Relaxed crystal structures

Bi2GeTe4 (R-3m), relaxed in optB86b-vdW:
{"group": "R-3m", "cell": {"a": 4.353, "c": 41.449}, "sites": [["Bi", "6c", 0, 0, 0.4237], ["Ge", "3a", 0, 0, 0], ["Te", "6c", 0, 0, 0.1329], ["Te", "6c", 0, 0, 0.2934]]}

Bi2HgTe4 (R-3m), relaxed in optB88-vdW:
{"group": "R-3m", "cell": {"a": 4.46, "c": 40.946}, "sites": [["Bi", "6c", 0, 0, 0.4247], ["Hg", "3a", 0, 0, 0], ["Te", "6c", 0, 0, 0.1336], ["Te", "6c", 0, 0, 0.2915]]}

Bi2HgTe2Se2 (R-3m), relaxed in optB88-vdW:
{"group": "R-3m", "cell": {"a": 4.317, "c": 40.113}, "sites": [["Bi", "6c", 0, 0, 0.4187], ["Hg", "3a", 0, 0, 0], ["Te", "6c", 0, 0, 0.13], ["Se", "6c", 0, 0, 0.2945]]}

HgBi2Po4 (R-3m), relaxed in optB86b-vdW:
{"group": "R-3m", "cell": {"a": 4.521, "c": 41.226}, "sites": [["Bi", "6c", 0, 0, 0.4254], ["Hg", "3a", 0, 0, 0], ["Po", "6c", 0, 0, 0.1363], ["Po", "6c", 0, 0, 0.2907]]}

HgBi2Po2Te2 (R-3m), relaxed in optB88-vdW:
{"group": "R-3m", "cell": {"a": 4.504, "c": 41.299}, "sites": [["Bi", "6c", 0, 0, 0.423], ["Hg", "3a", 0, 0, 0], ["Po", "6c", 0, 0, 0.1339], ["Te", "6c", 0, 0, 0.2921]]}

Na4HgBi2 (R-3m), relaxed in optB88-vdW:
{"group": "R-3m", "cell": {"a": 5.48, "c": 28.745}, "sites": [["Hg", "3a", 0, 0, 0], ["Bi", "6c", 0, 0, 0.0971], ["Na", "6c", 0, 0, 0.2111], ["Na", "6c", 0, 0, 0.3998]]}
